Relaxed point defects in MgSi (P21/m)

Each is one defect in a periodic cell, named by the atoms that it adds and removes. Nearby atoms may have rearranged, and its site needn't be the most stable one. Unless it was free, the lattice is the bulk crystal's, which may come from another functional.

Zr in place of one Mg atom (Mg35Si36Zr), relaxed in r2SCAN:
72
Lattice="10.3334 0 -0.0224 0 10.8256 0 8.7869 21.6512 12.1534" pbc="T T T"
Mg 8.999 2.717 0.594
Mg 3.784 6.315 0.63
Mg 8.945 6.315 0.628
Mg 8.999 9.913 0.594
Mg 3.799 2.767 0.682
Mg 3.799 9.863 0.682
Si 6.377 2.721 1.508
Si 1.172 6.315 1.496
Si 6.355 6.315 1.518
Si 6.377 9.909 1.508
Si 1.183 9.903 1.579
Si 1.183 13.552 1.579
Si 2.398 4.535 2.508
Si 7.571 4.52 2.504
Si 2.398 8.095 2.508
Si 7.571 8.11 2.504
Si 2.402 11.728 2.508
Si 7.567 11.728 2.482
Mg 4.969 11.728 3.348
Mg 10.114 11.728 3.343
Mg 4.962 8.105 3.359
Mg 10.112 8.098 3.351
Mg 4.962 15.351 3.359
Mg 10.112 15.358 3.351
Mg 7.542 9.914 4.7
Mg 12.699 9.883 4.674
Mg 7.542 13.541 4.7
Mg 12.699 13.572 4.674
Mg 7.53 17.141 4.723
Mg 12.7 17.141 4.714
Si 4.988 13.542 5.572
Si 10.153 13.541 5.582
Si 4.955 17.141 5.62
Si 10.147 17.141 5.602
Si 4.988 20.74 5.572
Si 10.153 20.74 5.582
Si 8.971 11.728 6.537
Si 14.122 11.728 6.488
Si 14.102 15.316 6.542
Si 14.102 18.965 6.542
Si 8.96 15.33 6.562
Si 8.96 18.951 6.562
Mg 6.392 15.329 7.436
Mg 6.392 18.952 7.436
Mg 6.409 22.553 7.412
Mg 11.571 22.553 7.431
Mg 11.551 15.324 7.46
Mg 11.551 18.957 7.46
Mg 8.986 17.141 8.793
Mg 14.143 17.141 8.754
Mg 9.016 20.794 8.837
Mg 14.164 20.754 8.785
Mg 9.016 24.312 8.837
Mg 14.164 24.352 8.785
Si 16.687 17.141 9.583
Si 16.725 20.771 9.609
Si 16.725 24.336 9.609
Si 11.541 27.966 9.627
Si 11.56 20.82 9.702
Si 11.56 24.287 9.702
Si 17.919 18.936 10.548
Si 17.919 26.171 10.548
Si 12.769 18.941 10.584
Si 7.69 22.553 10.611
Si 12.769 26.166 10.584
Si 12.837 22.553 10.674
Mg 10.14 26.115 11.446
Mg 15.333 26.167 11.436
Mg 10.14 29.817 11.446
Mg 15.333 29.765 11.436
Mg 15.389 22.553 11.452
Zr 10.182 22.553 11.646

Zr in place of one Si atom (Mg36Si35Zr, net moment 0.8 μB), relaxed in r2SCAN:
72
Lattice="10.3334 0 -0.0224 0 10.8256 0 8.7869 21.6512 12.1534" pbc="T T T"
Mg 3.867 3.274 0.525
Mg 3.867 9.356 0.525
Mg 8.871 2.806 0.67
Mg 3.759 6.315 0.661
Mg 8.915 6.315 0.709
Mg 8.871 9.824 0.67
Si 1.108 2.796 1.417
Si 1.108 9.834 1.417
Si 1.214 6.315 1.549
Si 6.282 6.315 1.57
Si 6.27 9.968 1.609
Si 6.27 13.488 1.609
Zr 2.873 11.728 1.822
Si 7.506 8.126 2.529
Si 7.617 11.728 2.523
Si 7.506 15.329 2.529
Si 2.392 8.172 2.581
Si 2.392 15.283 2.581
Mg 10.311 11.728 3.193
Mg 10.095 8.13 3.346
Mg 10.095 15.325 3.346
Mg 4.927 8.166 3.444
Mg 4.927 15.289 3.444
Mg 5.164 11.728 3.722
Mg 12.791 10.114 4.629
Mg 12.791 13.342 4.629
Mg 7.598 9.916 4.738
Mg 7.598 13.539 4.738
Mg 7.544 17.141 4.708
Mg 12.705 17.141 4.703
Si 10.207 9.941 5.562
Si 10.207 13.514 5.562
Si 4.987 17.141 5.625
Si 10.153 17.141 5.59
Si 5.074 13.547 5.754
Si 5.074 20.735 5.754
Si 9 11.728 6.546
Si 8.979 15.32 6.531
Si 14.122 15.331 6.535
Si 8.979 18.961 6.531
Si 14.122 18.95 6.535
Si 14.203 22.553 6.63
Mg 11.57 15.272 7.399
Mg 11.57 19.009 7.399
Mg 11.611 22.553 7.436
Mg 6.433 15.332 7.45
Mg 6.433 18.949 7.45
Mg 6.49 22.553 7.517
Mg 8.928 17.141 8.71
Mg 14.151 17.141 8.688
Mg 9.004 20.735 8.795
Mg 14.159 20.75 8.809
Mg 9.004 24.372 8.795
Mg 14.159 24.357 8.809
Si 11.479 17.141 9.486
Si 16.656 17.141 9.56
Si 16.714 20.735 9.656
Si 11.577 20.821 9.659
Si 11.577 24.286 9.659
Si 16.714 24.371 9.656
Si 12.734 18.876 10.447
Si 12.734 26.23 10.447
Si 17.86 22.553 10.649
Si 17.868 26.218 10.593
Si 17.868 29.714 10.593
Si 12.633 22.553 11.029
Mg 10.093 26.246 11.381
Mg 10.093 29.687 11.381
Mg 10.027 22.553 11.461
Mg 15.29 26.236 11.479
Mg 15.29 29.696 11.479
Mg 15.271 22.553 11.554

W in place of one Mg atom (Mg35Si36W), relaxed in r2SCAN:
72
Lattice="10.3334 0 -0.0224 0 10.8256 0 8.7869 21.6512 12.1534" pbc="T T T"
Mg 9 2.684 0.592
Mg 3.781 6.315 0.634
Mg 9 9.946 0.592
Mg 3.796 2.627 0.655
Mg 8.955 6.315 0.652
Mg 3.796 10.003 0.655
Si 1.217 10.236 1.357
Si 1.217 13.22 1.357
Si 6.362 2.719 1.509
Si 1.179 6.315 1.519
Si 6.351 6.315 1.548
Si 6.362 9.911 1.509
Si 2.34 4.386 2.349
Si 2.34 8.244 2.349
Si 7.594 11.728 2.428
Si 7.562 4.506 2.513
Si 7.562 8.124 2.513
Si 2.442 11.728 2.745
Mg 4.905 8.136 3.329
Mg 10.13 8.182 3.303
Mg 4.905 15.319 3.329
Mg 10.13 15.273 3.303
Mg 5.012 11.728 3.379
Mg 10.13 11.728 3.372
Mg 12.689 17.141 4.561
Mg 7.545 9.914 4.709
Mg 7.545 13.541 4.709
Mg 7.516 17.141 4.718
Mg 12.7 9.88 4.754
Mg 12.7 13.576 4.754
Si 5 13.532 5.607
Si 10.145 13.547 5.597
Si 4.914 17.141 5.585
Si 10.158 17.141 5.566
Si 5 20.749 5.607
Si 10.145 20.734 5.597
Si 8.951 11.728 6.536
Si 14.092 15.317 6.545
Si 14.092 18.964 6.545
Si 8.961 15.347 6.555
Si 8.961 18.934 6.555
Si 14.152 22.553 6.565
Mg 6.392 15.321 7.446
Mg 6.392 18.96 7.446
Mg 11.541 15.323 7.496
Mg 11.541 18.958 7.496
Mg 6.42 22.553 7.462
Mg 11.558 22.553 7.468
Mg 8.993 17.141 8.81
Mg 14.125 17.141 8.762
Mg 9.022 20.804 8.826
Mg 14.163 20.762 8.835
Mg 9.022 24.303 8.826
Mg 14.163 24.344 8.835
Si 16.678 27.966 9.614
Si 16.756 20.791 9.665
Si 16.756 24.316 9.665
Si 11.542 27.966 9.688
Si 11.5 20.834 9.766
Si 11.5 24.273 9.766
Si 17.933 18.928 10.56
Si 12.774 18.968 10.601
Si 7.798 22.553 10.616
Si 12.827 22.553 10.647
Si 12.774 26.139 10.601
Si 17.933 26.179 10.56
W 10.199 22.553 11.328
Mg 15.404 22.553 11.459
Mg 10.145 26.082 11.5
Mg 15.332 26.173 11.469
Mg 10.145 29.85 11.5
Mg 15.332 29.759 11.469

W in place of one Si atom (Mg36Si35W, net moment 1.8 μB), relaxed in r2SCAN:
72
Lattice="10.3334 0 -0.0224 0 10.8256 0 8.7869 21.6512 12.1534" pbc="T T T"
Mg 8.892 2.801 0.615
Mg 8.892 9.828 0.615
Mg 3.831 2.768 0.656
Mg 3.76 6.315 0.737
Mg 8.947 6.315 0.7
Mg 3.831 9.862 0.656
Si 1.074 2.797 1.455
Si 1.074 9.833 1.455
Si 1.189 6.315 1.572
Si 6.319 6.315 1.574
Si 6.359 9.899 1.565
Si 6.359 13.557 1.565
W 2.334 11.728 2.156
Si 7.57 4.531 2.521
Si 7.57 8.099 2.521
Si 7.565 11.728 2.489
Si 2.387 8.164 2.573
Si 2.387 15.291 2.573
Mg 4.903 11.728 3.34
Mg 10.161 11.728 3.333
Mg 10.115 8.081 3.385
Mg 4.942 8.159 3.386
Mg 4.942 15.296 3.386
Mg 10.115 15.374 3.385
Mg 12.717 10.129 4.596
Mg 12.717 13.326 4.596
Mg 7.552 9.929 4.707
Mg 7.552 13.526 4.707
Mg 7.535 17.141 4.738
Mg 12.708 17.141 4.705
Si 5.017 13.535 5.632
Si 10.168 13.548 5.592
Si 4.98 17.141 5.614
Si 10.15 17.141 5.63
Si 5.017 20.746 5.632
Si 10.168 20.733 5.592
Si 14.137 15.324 6.539
Si 14.137 18.957 6.539
Si 8.996 11.728 6.553
Si 8.959 15.331 6.575
Si 8.959 18.95 6.575
Si 14.19 22.553 6.575
Mg 6.412 15.332 7.446
Mg 11.587 15.324 7.403
Mg 6.412 18.949 7.446
Mg 11.587 18.957 7.403
Mg 11.623 22.553 7.428
Mg 6.458 22.553 7.465
Mg 14.152 17.141 8.736
Mg 8.984 17.141 8.769
Mg 9.017 20.741 8.79
Mg 14.207 20.716 8.757
Mg 9.017 24.366 8.79
Mg 14.207 24.39 8.757
Si 16.672 17.141 9.564
Si 11.581 20.737 9.635
Si 11.581 24.37 9.635
Si 11.567 27.966 9.615
Si 16.76 20.752 9.657
Si 16.76 24.355 9.657
Si 12.79 22.553 10.52
Si 12.769 18.93 10.615
Si 17.905 18.888 10.574
Si 17.973 22.553 10.639
Si 12.769 26.176 10.615
Si 17.905 26.218 10.574
Mg 10.219 22.553 11.525
Mg 15.34 22.553 11.495
Mg 10.129 26.245 11.465
Mg 15.321 26.209 11.482
Mg 10.129 29.687 11.465
Mg 15.321 29.723 11.482

Co in place of one Mg atom (CoMg35Si36, net moment 0.7 μB), relaxed in r2SCAN:
72
Lattice="10.3334 0 -0.0224 0 10.8256 0 8.7869 21.6512 12.1534" pbc="T T T"
Mg 3.733 2.646 0.622
Mg 8.988 2.685 0.632
Mg 8.988 9.944 0.632
Mg 3.733 9.984 0.622
Mg 3.776 6.315 0.708
Mg 8.949 6.315 0.679
Si 6.332 9.917 1.517
Si 6.332 13.539 1.517
Si 1.18 6.315 1.58
Si 6.348 6.315 1.57
Si 1.191 9.866 1.584
Si 1.191 13.589 1.584
Si 7.549 8.134 2.518
Si 2.358 11.728 2.458
Si 7.538 11.728 2.475
Si 7.549 15.322 2.518
Si 2.376 8.091 2.604
Si 2.376 15.365 2.604
Mg 4.92 11.728 3.343
Mg 4.939 8.105 3.394
Mg 10.104 8.114 3.386
Mg 10.1 11.728 3.351
Mg 10.104 15.341 3.386
Mg 4.939 15.351 3.394
Mg 7.504 9.922 4.701
Mg 12.677 9.931 4.703
Mg 7.504 13.534 4.701
Mg 12.677 13.524 4.703
Mg 7.515 17.141 4.733
Mg 12.702 17.141 4.765
Si 4.957 13.527 5.601
Si 10.13 13.541 5.6
Si 10.132 17.141 5.612
Si 10.13 20.74 5.6
Si 4.957 20.754 5.601
Si 4.986 17.141 5.657
Si 8.901 11.728 6.453
Si 14.093 11.728 6.55
Si 8.931 15.342 6.56
Si 14.139 15.328 6.593
Si 8.931 18.94 6.56
Si 14.139 18.953 6.593
Mg 6.393 22.553 7.427
Mg 6.405 15.311 7.498
Mg 11.567 15.35 7.462
Mg 11.567 18.931 7.462
Mg 6.405 18.97 7.498
Mg 11.502 22.553 7.475
Mg 9.025 20.753 8.715
Mg 9.025 24.353 8.715
Mg 9.018 17.141 8.817
Mg 14.157 17.141 8.812
Mg 14.204 20.776 8.823
Mg 14.204 24.33 8.823
Si 11.564 20.717 9.61
Si 11.564 24.389 9.61
Si 16.712 27.966 9.633
Si 16.813 20.852 9.7
Si 16.813 24.254 9.7
Si 11.582 27.966 9.706
Co 10.343 22.553 10.174
Si 17.928 18.939 10.575
Si 7.98 22.553 10.63
Si 12.749 22.553 10.559
Si 17.928 26.167 10.575
Si 12.787 26.153 10.666
Si 12.787 29.779 10.666
Mg 15.361 22.553 11.448
Mg 10.156 26.09 11.496
Mg 15.352 26.176 11.503
Mg 10.156 29.842 11.496
Mg 15.352 29.757 11.503

Co in place of one Si atom (CoMg36Si35), relaxed in r2SCAN:
72
Lattice="10.3334 0 -0.0224 0 10.8256 0 8.7869 21.6512 12.1534" pbc="T T T"
Mg 8.972 2.798 0.676
Mg 3.752 6.315 0.676
Mg 8.908 6.315 0.656
Mg 8.972 9.832 0.676
Mg 3.763 2.628 0.804
Mg 3.763 10.002 0.804
Si 1.121 6.315 1.516
Si 6.315 6.315 1.548
Si 6.365 9.906 1.55
Si 11.5 9.913 1.601
Si 6.365 13.549 1.55
Si 11.5 13.542 1.601
Co 2.241 11.728 2.197
Si 7.54 4.535 2.52
Si 2.358 4.561 2.489
Si 2.358 8.069 2.489
Si 7.54 8.095 2.52
Si 7.551 11.728 2.506
Mg 4.76 11.728 3.237
Mg 10.107 8.102 3.344
Mg 10.178 11.728 3.273
Mg 10.107 15.354 3.344
Mg 4.917 8.11 3.378
Mg 4.917 15.346 3.378
Mg 12.693 10.134 4.372
Mg 12.693 13.321 4.372
Mg 7.532 9.945 4.709
Mg 7.532 13.511 4.709
Mg 7.532 17.141 4.746
Mg 12.712 17.141 4.719
Si 4.962 9.919 5.566
Si 4.962 13.536 5.566
Si 10.181 13.533 5.566
Si 4.983 17.141 5.638
Si 10.149 17.141 5.605
Si 10.181 20.748 5.566
Si 9.001 11.728 6.544
Si 14.142 11.728 6.511
Si 8.986 15.322 6.567
Si 14.143 15.32 6.554
Si 8.986 18.959 6.567
Si 14.143 18.961 6.554
Mg 6.425 15.319 7.44
Mg 11.599 15.323 7.425
Mg 6.425 18.962 7.44
Mg 11.599 18.958 7.425
Mg 6.428 22.553 7.411
Mg 11.614 22.553 7.409
Mg 9.02 17.141 8.784
Mg 14.169 17.141 8.754
Mg 9.036 20.768 8.793
Mg 14.203 20.757 8.76
Mg 9.036 24.338 8.793
Mg 14.203 24.35 8.76
Si 16.712 17.141 9.577
Si 16.774 20.772 9.646
Si 16.774 24.335 9.646
Si 11.585 20.755 9.695
Si 11.585 24.351 9.695
Si 11.585 27.966 9.652
Si 17.932 18.917 10.565
Si 12.829 22.553 10.565
Si 18.011 22.553 10.638
Si 12.776 26.162 10.639
Si 17.932 26.189 10.565
Si 12.776 29.77 10.639
Mg 15.387 22.553 11.496
Mg 15.343 26.154 11.464
Mg 15.343 29.778 11.464
Mg 10.143 26.137 11.554
Mg 10.143 29.795 11.554
Mg 10.234 22.553 11.662
